Relaxed point defects in BiNaS2 (C2/c)

Each is one defect in a periodic cell, named by the atoms that it adds and removes. Nearby atoms may have rearranged, and its site needn't be the most stable one. Unless it was free, the lattice is the bulk crystal's, which may come from another functional.

One Bi vacancy (Bi15Na16S32, net moment 1 μB), relaxed in r2SCAN+rVV10:
63
Lattice="8.0259 8.0514 -0.0884 -8.0259 8.0514 0.0884 24.0213 0 11.3252" pbc="T T T"
S 6.016 9.124 1.218
S 5.104 3.025 1.335
S 9.201 6.932 1.282
Na 2.994 1.047 1.424
Na 7.074 5.099 1.381
S 1.053 7.024 1.371
S 5.152 7.282 1.406
Na 2.988 9.048 1.406
Bi 2.988 13.24 1.352
S 1.067 3.142 1.522
Bi 2.825 5.007 1.476
Na -0.932 5.108 1.473
S -3.031 6.97 1.536
Bi -1.016 9.198 1.453
S 0.972 11.003 1.501
S 11.073 5.094 4.125
S 15.078 9.146 4.103
Bi 9.011 2.91 4.234
Bi 12.984 6.929 4.193
Na 8.972 7.078 4.197
Bi 8.885 10.896 4.239
Na 13.004 11.091 4.182
S 11.118 13.218 4.161
Bi 5.038 6.985 4.349
S 10.988 9.107 4.328
S 6.958 13.13 4.318
Na 9.018 15.114 4.254
S 6.937 5.092 4.386
S 7.051 9.144 4.355
S 2.959 9.161 4.367
Na 5.027 11.056 4.453
S 21.07 6.991 6.908
S 17.086 2.969 7.004
Na 19.005 5.037 7.028
S 13.051 6.971 6.99
Na 15 9.052 7.006
S 17.05 11.033 6.963
Na 15.014 1.027 7.1
Na 10.988 5.035 7.125
Bi 15.005 5.164 7.08
S 16.951 6.959 7.131
Bi 10.85 9.08 7.103
Bi 18.992 9.204 7.064
Bi 14.952 13.137 7.115
S 12.916 2.944 7.226
S 9.053 7.088 7.232
S 13.056 11.155 7.311
S 23.093 5.16 9.826
S 18.937 9.029 9.841
S 14.951 9.1 9.831
S 27.109 9.15 9.776
S 22.942 13.056 9.801
Bi 21.123 2.756 9.861
Bi 25.073 6.931 9.881
Na 21.021 7.082 9.919
Bi 21.131 11.09 9.927
Na 25.048 11.11 9.85
Na 21.009 15.105 9.863
S 18.933 5.169 9.97
Bi 17.111 7.055 9.955
S 22.974 9.162 9.971
Na 16.967 11.057 10.002
S 18.93 13.131 10.012
